Relaxed structures from a DFT study of Sn on Ga's site in free-standing monolayer GaSe

They can include metastable forms and reference structures, such as a clean host or a free molecule. Learned potentials proposed many of the starting structures, and made any amorphous part.

A slab (Ga71Se72Sn, charge +2, net moment 1 μB), relaxed in r2SCAN+rVV10:
144
Lattice="22.5035 0 0 -11.2517 19.4886 0 0 0 21" pbc="T T F"
Se 0 2.225 8.086
Se 3.756 2.168 8.115
Se 7.498 2.162 8.116
Se 11.25 2.158 8.12
Se 15.003 2.162 8.115
Se 18.747 2.169 8.111
Se -1.879 5.418 8.115
Se 1.879 5.417 8.116
Se 5.622 5.412 8.115
Se 16.88 5.413 8.116
Se -3.755 8.66 8.107
Se 0 8.655 8.127
Se 3.755 8.659 8.108
Se 7.495 8.664 8.119
Se 15.007 8.665 8.119
Se -5.63 11.907 8.108
Se -1.882 11.906 8.148
Se 1.881 11.906 8.149
Se 5.63 11.907 8.107
Se 9.375 11.912 8.114
Se 13.128 11.913 8.115
Se -7.5 15.152 8.117
Se -3.756 15.161 8.128
Se -0.001 15.165 8.148
Se 3.755 15.161 8.126
Se 7.499 15.152 8.115
Se 11.252 15.151 8.113
Se -9.325 18.376 8.085
Se -5.62 18.407 8.116
Se -1.876 18.41 8.108
Se 1.874 18.41 8.106
Se 5.619 18.407 8.114
Se 9.324 18.376 8.083
Se 9.369 5.41 8.152
Se 13.132 5.41 8.153
Se 11.251 8.669 8.151
Ga 0 -0.001 8.99
Ga 3.779 0.014 9.276
Ga 7.51 0.001 9.28
Ga 14.992 -0.001 9.278
Ga 18.723 0.015 9.273
Ga 9.374 3.229 9.279
Ga 13.127 3.228 9.278
Ga 1.902 3.266 9.277
Ga 5.636 3.254 9.281
Ga 16.867 3.253 9.278
Ga 20.6 3.266 9.275
Ga -3.756 6.504 9.278
Ga 0 6.49 9.279
Ga 3.756 6.503 9.279
Ga 7.484 6.505 9.279
Ga 11.25 6.497 9.275
Ga 15.018 6.506 9.278
Ga -5.62 9.748 9.279
Ga -1.884 9.726 9.278
Ga 1.884 9.726 9.277
Ga 5.62 9.747 9.279
Ga 9.36 9.754 9.278
Ga 13.141 9.755 9.278
Ga -7.498 12.984 9.279
Ga -3.771 12.993 9.278
Ga -0.001 12.992 9.274
Ga 3.771 12.994 9.277
Ga 7.498 12.984 9.278
Ga 11.251 12.98 9.28
Ga -5.631 16.244 9.281
Ga 5.631 16.243 9.278
Ga 9.375 16.208 9.274
Ga 13.128 16.209 9.276
Ga -1.887 16.257 9.278
Ga 1.886 16.257 9.277
Ga -0.001 19.48 9.279
Sn 0.001 -0.001 11.649
Ga 3.806 0.014 11.71
Ga 7.516 0.002 11.713
Ga 14.986 0 11.71
Ga 18.697 0.016 11.706
Ga 9.375 3.23 11.714
Ga 13.127 3.229 11.713
Ga 1.915 3.287 11.711
Ga 5.638 3.255 11.715
Ga 16.865 3.254 11.712
Ga 20.587 3.288 11.709
Ga -3.76 6.508 11.711
Ga 0 6.494 11.711
Ga 3.76 6.507 11.712
Ga 7.484 6.505 11.714
Ga 11.25 6.497 11.717
Ga 15.018 6.506 11.713
Ga -5.62 9.748 11.711
Ga -1.885 9.727 11.713
Ga 1.884 9.727 11.713
Ga 5.62 9.747 11.711
Ga 9.36 9.754 11.714
Ga 13.141 9.754 11.714
Ga -3.77 12.992 11.713
Ga -0.001 12.992 11.716
Ga 3.77 12.993 11.712
Ga 7.496 12.978 11.711
Ga 11.251 12.979 11.714
Ga 15.008 12.977 11.712
Ga -5.627 16.241 11.712
Ga 5.627 16.241 11.709
Ga 9.363 16.185 11.708
Ga 13.141 16.185 11.71
Ga -1.886 16.256 11.713
Ga 1.885 16.256 11.712
Ga 0 19.48 11.711
Se 9.37 5.41 12.842
Se 13.132 5.41 12.839
Se 11.251 8.668 12.842
Se -1.881 11.906 12.843
Se 1.881 11.906 12.842
Se 0 15.164 12.843
Se 3.755 2.168 12.88
Se 7.5 2.163 12.879
Se 11.251 2.158 12.872
Se 15.003 2.162 12.876
Se 18.747 2.168 12.878
Se -0.002 2.251 12.916
Se -1.882 5.427 12.88
Se 1.882 5.427 12.88
Se 5.623 5.414 12.88
Se 16.88 5.414 12.876
Se -3.756 8.661 12.885
Se 0 8.658 12.865
Se 3.755 8.661 12.884
Se 7.495 8.665 12.873
Se 15.007 8.665 12.872
Se -5.629 11.905 12.885
Se 5.628 11.905 12.883
Se 9.374 11.912 12.879
Se 13.128 11.912 12.878
Se -7.493 15.144 12.881
Se 7.493 15.145 12.878
Se -3.754 15.159 12.866
Se 3.754 15.16 12.864
Se 11.251 15.152 12.88
Se -9.301 18.362 12.916
Se -5.611 18.405 12.882
Se -1.873 18.41 12.885
Se 1.873 18.409 12.885
Se 5.611 18.405 12.879
Se 9.3 18.363 12.912

A slab (Ga71Se72Sn, charge +1), relaxed in r2SCAN+rVV10:
144
Lattice="22.5035 0 0 -11.2517 19.4886 0 0 0 21" pbc="T T F"
Se 0 2.226 8.088
Se 3.76 2.172 8.114
Se 7.506 2.168 8.117
Se 11.252 2.167 8.117
Se 14.998 2.167 8.12
Se 18.744 2.171 8.119
Se -1.879 5.423 8.121
Se 1.88 5.423 8.123
Se 5.631 5.418 8.118
Se 9.378 5.415 8.118
Se 13.125 5.414 8.118
Se 16.873 5.417 8.118
Se -3.751 8.664 8.117
Se 0.001 8.664 8.119
Se 3.752 8.665 8.118
Se 7.502 8.662 8.119
Se 11.251 8.66 8.118
Se 15.001 8.661 8.117
Se -5.624 11.907 8.115
Se -1.874 11.91 8.118
Se 1.876 11.91 8.12
Se 5.624 11.907 8.119
Se 9.375 11.905 8.12
Se 13.127 11.904 8.118
Se -7.496 15.15 8.118
Se 7.495 15.15 8.123
Se 11.251 15.147 8.115
Se -3.748 15.156 8.116
Se 0.001 15.157 8.118
Se 3.75 15.157 8.121
Se -9.325 18.376 8.089
Se -5.616 18.405 8.119
Se -1.871 18.405 8.115
Se 1.873 18.405 8.118
Se 5.616 18.405 8.121
Se 9.324 18.376 8.094
Ga 0 0.002 8.993
Ga 3.784 0.016 9.272
Ga 7.518 0.005 9.277
Ga 11.252 0.003 9.279
Ga 14.987 0.005 9.282
Ga 18.717 0.016 9.277
Ga 1.905 3.269 9.275
Ga 5.645 3.26 9.279
Ga 9.383 3.254 9.28
Ga 13.121 3.253 9.281
Ga 16.858 3.26 9.282
Ga 20.598 3.271 9.276
Ga 0 6.508 9.281
Ga 3.765 6.509 9.281
Ga 7.509 6.499 9.282
Ga 11.252 6.496 9.281
Ga 14.995 6.499 9.281
Ga 18.74 6.508 9.281
Ga -1.877 9.747 9.28
Ga 1.878 9.747 9.282
Ga 5.629 9.743 9.282
Ga 9.378 9.736 9.282
Ga 13.126 9.736 9.281
Ga 16.875 9.743 9.279
Ga -3.748 12.989 9.278
Ga 0.001 12.992 9.281
Ga 3.75 12.989 9.282
Ga 7.498 12.976 9.282
Ga 11.252 12.971 9.281
Ga 15.006 12.976 9.278
Ga -5.616 16.235 9.277
Ga -1.871 16.241 9.278
Ga 1.872 16.241 9.281
Ga 5.617 16.236 9.283
Ga 9.373 16.202 9.277
Ga 13.13 16.203 9.273
Sn 0.003 0 11.65
Ga 3.812 0.017 11.705
Ga 7.525 0.007 11.709
Ga 11.252 0.004 11.712
Ga 14.98 0.006 11.714
Ga 18.692 0.016 11.71
Ga 1.92 3.29 11.708
Ga 5.648 3.261 11.713
Ga 9.384 3.254 11.713
Ga 13.12 3.254 11.714
Ga 16.857 3.261 11.715
Ga 20.586 3.292 11.709
Ga 0 6.512 11.712
Ga 3.769 6.513 11.713
Ga 7.51 6.499 11.714
Ga 11.252 6.496 11.714
Ga 14.994 6.5 11.714
Ga 18.736 6.512 11.712
Ga -1.877 9.748 11.712
Ga 1.878 9.748 11.714
Ga 5.629 9.742 11.714
Ga 9.379 9.735 11.715
Ga 13.126 9.735 11.713
Ga 16.875 9.742 11.711
Ga -3.748 12.989 11.71
Ga 0 12.993 11.712
Ga 3.749 12.989 11.714
Ga 7.496 12.969 11.714
Ga 11.252 12.969 11.714
Ga 15.008 12.97 11.71
Ga -5.612 16.232 11.707
Ga -1.871 16.241 11.711
Ga 1.871 16.24 11.713
Ga 5.613 16.234 11.713
Ga 9.361 16.179 11.709
Ga 13.144 16.179 11.706
Se 3.759 2.169 12.876
Se 7.507 2.167 12.875
Se 11.252 2.166 12.876
Se 14.997 2.168 12.877
Se 18.746 2.17 12.877
Se 0.001 2.254 12.912
Se -1.882 5.431 12.876
Se 1.883 5.43 12.873
Se 5.631 5.417 12.877
Se 9.379 5.414 12.878
Se 13.126 5.415 12.878
Se 16.873 5.418 12.877
Se -3.752 8.667 12.877
Se 0 8.666 12.876
Se 3.753 8.666 12.879
Se 7.502 8.661 12.878
Se 11.253 8.659 12.878
Se 15.002 8.662 12.876
Se -5.622 11.906 12.875
Se -1.875 11.91 12.875
Se 1.874 11.91 12.876
Se 5.623 11.905 12.879
Se 9.377 11.904 12.877
Se 13.129 11.904 12.876
Se -7.489 15.143 12.873
Se 7.49 15.143 12.877
Se 11.253 15.149 12.878
Se -3.747 15.156 12.873
Se -0.001 15.157 12.875
Se 3.747 15.156 12.876
Se -9.298 18.361 12.909
Se -5.607 18.403 12.871
Se -1.87 18.405 12.876
Se 1.87 18.405 12.878
Se 5.608 18.404 12.879
Se 9.301 18.362 12.908

A slab (Ga71Se72Sn, net moment 1 μB), relaxed in r2SCAN+rVV10:
144
Lattice="22.5035 0 0 -11.2517 19.4886 0 0 0 21" pbc="T T F"
Se 9.235 18.326 7.878
Se -0.007 2.194 8.098
Se 11.232 2.164 8.138
Se 14.989 2.17 8.107
Se 18.757 2.185 8.122
Se 9.36 5.404 8.144
Se 13.114 5.412 8.121
Se 16.871 5.419 8.108
Se 3.743 8.644 8.145
Se 7.49 8.645 8.137
Se -3.747 8.665 8.113
Se 0.003 8.655 8.141
Se 11.243 8.651 8.12
Se 14.999 8.659 8.113
Se -5.618 11.907 8.111
Se -1.873 11.909 8.127
Se 1.873 11.902 8.128
Se 5.617 11.892 8.117
Se 9.373 11.895 8.104
Se 13.129 11.901 8.105
Se 7.484 15.126 8.089
Se -7.492 15.151 8.143
Se -3.752 15.161 8.137
Se -0.006 15.158 8.128
Se 3.738 15.15 8.104
Se 11.268 15.151 8.114
Se -9.339 18.38 8.084
Se -1.891 18.408 8.143
Se 1.857 18.407 8.118
Se 5.591 18.408 8.09
Se 3.72 2.151 8.24
Se 7.476 2.162 8.168
Se -1.874 5.417 8.154
Se 1.868 5.381 8.201
Se 5.61 5.394 8.168
Se -5.651 18.415 8.193
Ga 11.125 19.396 9.01
Ga 5.618 16.236 9.246
Ga 9.359 16.25 9.201
Ga 7.5 19.469 9.205
Ga 14.985 0.005 9.268
Ga -1.87 3.246 9.307
Ga 9.362 3.243 9.31
Ga 13.117 3.248 9.281
Ga 16.862 3.255 9.267
Ga -0.002 6.5 9.322
Ga 3.744 6.49 9.329
Ga 7.489 6.486 9.311
Ga 11.242 6.491 9.288
Ga 14.995 6.494 9.273
Ga 18.739 6.505 9.279
Ga -5.626 9.742 9.271
Ga -1.877 9.744 9.287
Ga 1.874 9.742 9.299
Ga 5.618 9.736 9.293
Ga 9.371 9.736 9.28
Ga 13.122 9.738 9.272
Ga -3.751 12.99 9.285
Ga 0.001 12.992 9.287
Ga 3.75 12.99 9.277
Ga 7.496 12.974 9.266
Ga 11.249 12.976 9.262
Ga 15.005 12.973 9.275
Ga -9.371 16.24 9.291
Ga -5.622 16.235 9.313
Ga -1.876 16.24 9.298
Ga 1.874 16.241 9.277
Ga -3.756 19.486 9.326
Ga -0.009 19.486 9.294
Ga 1.829 3.211 9.389
Ga 5.616 3.243 9.354
Ga -7.547 19.469 9.378
Ga 18.805 0.005 11.645
Sn 0.281 0.17 11.648
Ga 9.408 16.288 11.641
Ga 15.018 0.009 11.698
Ga 9.369 3.245 11.743
Ga 13.123 3.248 11.713
Ga -1.884 3.301 11.75
Ga 16.863 3.258 11.696
Ga 7.494 6.491 11.743
Ga 11.245 6.493 11.719
Ga 14.995 6.495 11.705
Ga 18.728 6.529 11.707
Ga -5.627 9.744 11.702
Ga 9.374 9.742 11.712
Ga 13.122 9.739 11.704
Ga -1.877 9.753 11.719
Ga 1.881 9.757 11.732
Ga 5.633 9.761 11.725
Ga -3.744 12.987 11.717
Ga 0.009 12.998 11.718
Ga 3.763 13.004 11.709
Ga 7.517 13.003 11.696
Ga 11.252 12.976 11.692
Ga 15.018 12.956 11.703
Ga -9.337 16.2 11.732
Ga -5.605 16.222 11.744
Ga -1.861 16.239 11.73
Ga 1.891 16.245 11.709
Ga 5.641 16.249 11.676
Ga 0.018 19.486 11.725
Ga 5.614 3.242 11.783
Ga 1.833 3.284 11.832
Ga -0.005 6.524 11.752
Ga 3.76 6.522 11.758
Ga -7.484 19.439 11.82
Ga -3.723 19.484 11.755
Se 18.739 2.158 12.833
Se 7.538 15.193 12.817
Se 11.24 15.152 12.827
Se 5.672 18.42 12.819
Se 9.443 18.447 12.827
Se 3.727 2.15 12.936
Se 7.504 2.16 12.923
Se 11.257 2.164 12.885
Se 15.003 2.168 12.867
Se 5.623 5.419 12.924
Se 9.378 5.414 12.895
Se 13.125 5.413 12.872
Se 16.869 5.417 12.867
Se -1.914 5.468 12.886
Se 1.883 5.479 12.933
Se -3.761 8.68 12.877
Se -0.003 8.691 12.897
Se 3.762 8.695 12.901
Se 7.503 8.668 12.884
Se 11.25 8.661 12.871
Se 14.999 8.661 12.862
Se -5.617 11.894 12.875
Se -1.867 11.915 12.878
Se 1.889 11.927 12.878
Se 5.643 11.935 12.871
Se 9.379 11.911 12.865
Se 13.125 11.902 12.863
Se -7.475 15.101 12.879
Se -3.728 15.142 12.893
Se 0.021 15.161 12.878
Se 3.776 15.173 12.86
Se -5.567 18.379 12.927
Se -1.843 18.399 12.9
Se 1.905 18.408 12.872
Se -0.07 2.395 13.122
Se -9.224 18.236 13.089

A slab (Ga71Se72Sn, charge +1), relaxed in HSE06:
144
Lattice="22.6561 0 0 -11.328 19.6207 0 0 0 21" pbc="T T F"
Se 0.001 2.236 8.089
Se 3.787 2.185 8.112
Se 7.558 2.182 8.116
Se 11.328 2.181 8.117
Se 15.099 2.182 8.116
Se 18.87 2.186 8.112
Se -1.892 5.458 8.116
Se 1.893 5.458 8.117
Se 5.669 5.453 8.115
Se 9.442 5.451 8.116
Se 13.215 5.451 8.116
Se 16.988 5.454 8.115
Se -3.777 8.723 8.114
Se 0.001 8.722 8.115
Se 3.778 8.723 8.114
Se 7.554 8.719 8.116
Se 11.329 8.718 8.116
Se 15.104 8.72 8.116
Se -5.662 11.988 8.115
Se -1.888 11.991 8.117
Se 1.888 11.991 8.117
Se 5.663 11.988 8.115
Se 9.44 11.985 8.116
Se 13.217 11.985 8.116
Se 11.329 15.249 8.113
Se -7.546 15.253 8.119
Se -3.774 15.26 8.117
Se 0 15.26 8.117
Se 3.775 15.26 8.117
Se 7.547 15.253 8.119
Se -9.39 18.502 8.09
Se -5.654 18.53 8.119
Se -1.885 18.53 8.116
Se 1.885 18.53 8.116
Se 5.655 18.53 8.118
Se 9.392 18.502 8.092
Ga 0.001 0 8.991
Ga 3.811 0.016 9.265
Ga 7.568 0.006 9.272
Ga 11.328 0.003 9.272
Ga 15.088 0.006 9.271
Ga 18.845 0.017 9.265
Ga 1.92 3.291 9.263
Ga 5.684 3.281 9.271
Ga 9.447 3.275 9.273
Ga 13.21 3.275 9.272
Ga 16.972 3.282 9.27
Ga 20.737 3.292 9.263
Ga 7.56 6.543 9.272
Ga 11.329 6.54 9.273
Ga 15.097 6.543 9.272
Ga 0 6.551 9.269
Ga 3.79 6.551 9.27
Ga 18.868 6.551 9.27
Ga -1.889 9.813 9.271
Ga 1.89 9.813 9.27
Ga 5.667 9.808 9.271
Ga 9.442 9.802 9.272
Ga 13.215 9.802 9.272
Ga 16.99 9.809 9.271
Ga -3.774 13.078 9.272
Ga 0 13.08 9.272
Ga 3.775 13.077 9.271
Ga 7.55 13.063 9.271
Ga 11.329 13.057 9.272
Ga 15.107 13.064 9.272
Ga -5.654 16.345 9.271
Ga 5.655 16.345 9.271
Ga 9.438 16.312 9.265
Ga 13.219 16.312 9.265
Ga -1.885 16.351 9.272
Ga 1.885 16.351 9.272
Sn 0 0 11.665
Ga 3.837 0.019 11.721
Ga 7.574 0.007 11.728
Ga 11.328 0.003 11.729
Ga 15.082 0.007 11.728
Ga 18.819 0.019 11.721
Ga 1.935 3.313 11.72
Ga 5.687 3.283 11.729
Ga 9.447 3.276 11.73
Ga 13.209 3.276 11.73
Ga 16.97 3.283 11.729
Ga 20.722 3.314 11.72
Ga 7.561 6.543 11.729
Ga 11.328 6.54 11.73
Ga 15.096 6.544 11.729
Ga 0 6.556 11.724
Ga 3.794 6.556 11.727
Ga 18.864 6.556 11.726
Ga -1.889 9.814 11.727
Ga 1.891 9.814 11.727
Ga 5.668 9.808 11.728
Ga 9.442 9.801 11.73
Ga 13.215 9.801 11.73
Ga 16.989 9.809 11.728
Ga -3.774 13.077 11.728
Ga 0.001 13.08 11.728
Ga 3.775 13.077 11.728
Ga 7.547 13.058 11.728
Ga 11.328 13.055 11.73
Ga 15.109 13.058 11.728
Ga -5.651 16.343 11.726
Ga 5.651 16.343 11.726
Ga 9.426 16.288 11.722
Ga 13.23 16.289 11.722
Ga -1.884 16.351 11.729
Ga 1.884 16.35 11.729
Se 3.784 2.185 12.885
Se 7.558 2.182 12.887
Se 11.328 2.181 12.886
Se 15.099 2.182 12.886
Se 18.872 2.185 12.884
Se 0 2.262 12.91
Se -1.894 5.466 12.882
Se 1.895 5.466 12.881
Se 5.669 5.454 12.886
Se 9.442 5.451 12.887
Se 13.215 5.451 12.886
Se 16.988 5.455 12.885
Se -3.777 8.725 12.885
Se 0.001 8.723 12.883
Se 3.778 8.725 12.885
Se 7.553 8.72 12.885
Se 11.328 8.718 12.887
Se 15.104 8.72 12.885
Se -5.661 11.987 12.886
Se -1.887 11.99 12.884
Se 1.888 11.99 12.883
Se 5.662 11.986 12.886
Se 9.439 11.984 12.886
Se 13.218 11.984 12.886
Se -7.542 15.248 12.884
Se 7.542 15.247 12.884
Se -3.773 15.259 12.885
Se 0 15.26 12.884
Se 3.774 15.259 12.884
Se 11.328 15.251 12.886
Se -9.37 18.49 12.911
Se -5.648 18.529 12.884
Se -1.883 18.53 12.887
Se 1.884 18.53 12.886
Se 5.648 18.528 12.884
Se 9.369 18.49 12.91

A slab (Ga71Se72Sn, charge -1), relaxed in r2SCAN+rVV10:
144
Lattice="22.5035 0 0 -11.2517 19.4886 0 0 0 21" pbc="T T F"
Se 9.147 18.273 7.738
Se 14.984 2.17 8.148
Se 9.371 11.891 8.148
Se 3.726 15.143 8.143
Se 7.472 15.107 8.119
Se 5.567 18.406 8.119
Se -0.008 2.173 8.162
Se 11.223 2.164 8.2
Se 18.769 2.187 8.173
Se -1.869 5.421 8.216
Se 9.352 5.399 8.21
Se 13.11 5.411 8.173
Se 16.873 5.42 8.15
Se 3.741 8.636 8.213
Se 7.485 8.637 8.201
Se 11.241 8.649 8.173
Se -3.744 8.67 8.16
Se 0.006 8.653 8.204
Se 15 8.66 8.164
Se -5.615 11.911 8.16
Se -1.872 11.912 8.184
Se 1.871 11.898 8.186
Se 5.613 11.883 8.169
Se 13.13 11.903 8.15
Se -7.492 15.16 8.217
Se -3.756 15.167 8.204
Se -0.012 15.16 8.185
Se 11.278 15.161 8.174
Se -9.375 18.395 8.163
Se -1.903 18.411 8.213
Se 1.846 18.408 8.169
Se 7.46 2.159 8.25
Se 1.866 5.365 8.288
Se 5.6 5.381 8.251
Se -5.673 18.422 8.288
Se 3.698 2.135 8.371
Ga 10.945 19.313 9.132
Ga 9.344 16.301 9.194
Ga 7.538 19.429 9.194
Ga 14.985 0.003 9.31
Ga 13.119 3.244 9.331
Ga 16.871 3.246 9.304
Ga 11.239 6.489 9.342
Ga 15 6.491 9.318
Ga 18.743 6.505 9.325
Ga -5.622 9.747 9.317
Ga -1.875 9.743 9.341
Ga 9.369 9.74 9.331
Ga 13.122 9.745 9.318
Ga -3.752 12.993 9.341
Ga 0.002 12.994 9.342
Ga 3.751 12.991 9.325
Ga 7.495 12.976 9.31
Ga 11.247 12.988 9.304
Ga 15.005 12.98 9.325
Ga 1.874 16.241 9.325
Ga 5.616 16.235 9.27
Ga -1.839 3.233 9.364
Ga 9.351 3.238 9.379
Ga 0.002 6.494 9.39
Ga 3.73 6.48 9.405
Ga 7.479 6.479 9.379
Ga 1.874 9.739 9.361
Ga 5.614 9.735 9.353
Ga -5.627 16.243 9.391
Ga -1.88 16.242 9.361
Ga -9.372 16.279 9.365
Ga -3.775 19.479 9.405
Ga -0.014 19.483 9.353
Ga 1.78 3.173 9.5
Ga 5.597 3.231 9.45
Ga -7.615 19.443 9.501
Sn 0.508 0.293 11.638
Ga 9.442 16.382 11.645
Ga 7.657 19.474 11.645
Ga 15.049 0.01 11.736
Ga 16.877 3.252 11.73
Ga 15.002 6.492 11.75
Ga -5.621 9.747 11.748
Ga 7.533 13.028 11.737
Ga 11.255 12.99 11.73
Ga 5.66 16.26 11.699
Ga 9.364 3.24 11.811
Ga 13.132 3.243 11.763
Ga -1.853 3.3 11.811
Ga -3.771 6.536 11.752
Ga -0.002 6.527 11.822
Ga 3.752 6.527 11.834
Ga 7.488 6.489 11.811
Ga 11.246 6.493 11.773
Ga 13.123 9.746 11.75
Ga -1.875 9.755 11.773
Ga 1.884 9.762 11.793
Ga 5.637 9.775 11.784
Ga 9.375 9.751 11.763
Ga -7.477 12.955 11.752
Ga -3.741 12.987 11.773
Ga 0.016 13.002 11.773
Ga 3.773 13.014 11.757
Ga -9.321 16.234 11.812
Ga -5.6 16.224 11.822
Ga -1.855 16.239 11.793
Ga 1.906 16.249 11.757
Ga -3.724 19.475 11.833
Ga 0.032 19.483 11.784
Ga 5.598 3.232 11.877
Ga 1.792 3.28 11.945
Ga -7.516 19.4 11.946
Se 18.746 2.143 12.841
Se 7.571 15.228 12.822
Se 11.229 15.163 12.841
Se 5.721 18.431 12.822
Se 9.547 18.504 12.846
Se 11.266 2.164 12.939
Se 15.014 2.168 12.91
Se 13.13 5.413 12.918
Se 16.873 5.414 12.907
Se -1.927 5.486 12.936
Se -3.763 8.686 12.927
Se 7.507 8.675 12.939
Se 11.253 8.664 12.919
Se 15.002 8.661 12.902
Se -5.611 11.887 12.927
Se -1.86 11.918 12.93
Se 1.899 11.938 12.931
Se 9.385 11.919 12.91
Se 13.125 11.905 12.907
Se 5.658 11.955 12.918
Se -7.464 15.077 12.936
Se 0.036 15.165 12.931
Se 3.796 15.184 12.9
Se 1.93 18.411 12.918
Se 3.716 2.145 13.025
Se 7.51 2.156 13
Se 5.623 5.426 13
Se 9.382 5.416 12.955
Se 1.884 5.511 13.022
Se -0.002 8.705 12.957
Se 3.77 8.712 12.964
Se -3.714 15.134 12.957
Se -5.537 18.365 13.022
Se -1.822 18.398 12.964
Se -0.105 2.453 13.26
Se -9.179 18.17 13.262

A slab (Ga71Se72Sn, charge -2, net moment 1 μB), relaxed in r2SCAN+rVV10:
144
Lattice="22.5035 0 0 -11.2517 19.4886 0 0 0 21" pbc="T T F"
Se -9.204 18.311 7.581
Se 9.206 18.311 7.587
Se 7.475 2.167 7.943
Se 11.252 2.164 7.939
Se 15.029 2.167 7.944
Se 5.605 5.391 7.945
Se 9.368 5.401 7.927
Se 13.136 5.4 7.927
Se 16.899 5.391 7.945
Se -3.73 8.636 7.924
Se 3.73 8.637 7.924
Se 7.486 8.64 7.91
Se 11.252 8.64 7.896
Se 15.017 8.639 7.911
Se -5.604 11.884 7.884
Se -1.868 11.895 7.92
Se 1.868 11.895 7.92
Se 5.604 11.884 7.884
Se 9.367 11.888 7.856
Se 13.136 11.887 7.856
Se -7.466 15.113 7.863
Se 7.466 15.113 7.864
Se -3.734 15.152 7.893
Se 0 15.158 7.914
Se 3.735 15.152 7.893
Se 11.251 15.157 7.859
Se -5.622 18.419 7.929
Se -1.875 18.412 7.922
Se 1.876 18.412 7.922
Se 5.623 18.419 7.93
Se -0.001 2.084 7.985
Se 0 8.633 7.96
Se 3.675 2.184 8.064
Se 18.829 2.184 8.066
Se -1.848 5.355 8.065
Se 1.849 5.357 8.06
Ga 11.254 19.103 8.835
Ga 9.371 9.739 9.041
Ga 13.132 9.739 9.041
Ga -7.49 12.971 9.028
Ga 7.489 12.97 9.029
Ga 11.252 12.99 8.999
Ga -5.625 16.236 9.041
Ga 5.626 16.236 9.042
Ga -9.348 16.296 8.957
Ga 9.347 16.295 8.96
Ga 5.595 3.236 9.137
Ga 9.359 3.236 9.091
Ga 13.144 3.236 9.091
Ga 16.908 3.236 9.138
Ga -3.732 6.478 9.123
Ga 3.731 6.479 9.123
Ga 7.479 6.478 9.084
Ga 11.252 6.483 9.071
Ga 15.025 6.478 9.084
Ga -5.604 9.731 9.063
Ga -1.87 9.729 9.095
Ga 1.87 9.729 9.095
Ga 5.605 9.731 9.063
Ga -3.749 12.989 9.056
Ga 0 12.99 9.072
Ga 3.749 12.989 9.056
Ga -1.879 16.241 9.069
Ga 1.878 16.241 9.069
Ga -7.601 19.437 9.067
Ga 7.599 19.437 9.07
Ga -3.762 19.483 9.092
Ga 0 19.48 9.086
Ga 3.762 19.483 9.092
Ga 0.002 6.485 9.19
Ga -1.752 3.148 9.311
Ga 1.753 3.149 9.309
Sn 0.009 0.509 11.306
Ga 11.251 13 11.424
Ga -9.395 16.349 11.404
Ga 9.393 16.35 11.407
Ga 9.361 3.238 11.523
Ga 13.143 3.238 11.523
Ga -3.748 6.535 11.546
Ga 3.746 6.533 11.546
Ga 7.485 6.488 11.516
Ga 11.252 6.491 11.501
Ga 15.018 6.488 11.516
Ga -5.623 9.767 11.493
Ga -1.877 9.757 11.529
Ga 1.877 9.757 11.529
Ga 5.623 9.767 11.493
Ga 9.375 9.752 11.473
Ga 13.128 9.752 11.473
Ga -7.507 13.004 11.454
Ga -3.759 13.005 11.488
Ga 0 13.004 11.503
Ga 3.759 13.005 11.488
Ga 7.506 13.004 11.455
Ga -5.641 16.245 11.471
Ga -1.884 16.246 11.501
Ga 1.884 16.246 11.501
Ga 5.641 16.244 11.473
Ga 7.622 19.449 11.516
Ga -7.624 19.451 11.512
Ga -3.773 19.485 11.519
Ga 0 19.48 11.517
Ga 3.772 19.484 11.52
Ga 5.589 3.243 11.563
Ga 16.915 3.242 11.564
Ga 0.002 6.515 11.621
Ga -1.714 3.194 11.778
Ga 1.712 3.187 11.775
Se 11.252 15.173 12.515
Se 7.506 8.674 12.643
Se 11.252 8.669 12.635
Se 14.997 8.674 12.642
Se -5.642 11.933 12.64
Se 5.641 11.932 12.641
Se 9.386 11.92 12.612
Se 13.117 11.92 12.611
Se -7.536 15.166 12.575
Se -3.763 15.164 12.646
Se 3.762 15.164 12.646
Se 7.535 15.164 12.577
Se -5.646 18.394 12.633
Se 5.644 18.393 12.635
Se 3.746 2.121 12.704
Se 18.758 2.121 12.705
Se 7.499 2.159 12.694
Se 11.252 2.162 12.67
Se 15.005 2.158 12.694
Se 5.629 5.427 12.702
Se 9.378 5.416 12.666
Se 13.125 5.416 12.666
Se 16.874 5.427 12.703
Se -3.775 8.716 12.687
Se 0 8.725 12.717
Se 3.774 8.715 12.687
Se -1.884 11.939 12.659
Se 1.883 11.939 12.659
Se 0 15.169 12.656
Se -9.4 18.357 12.731
Se -1.879 18.403 12.67
Se 1.878 18.403 12.67
Se 9.397 18.356 12.735
Se -1.927 5.52 12.752
Se 1.927 5.517 12.753
Se -0.001 2.711 13.419
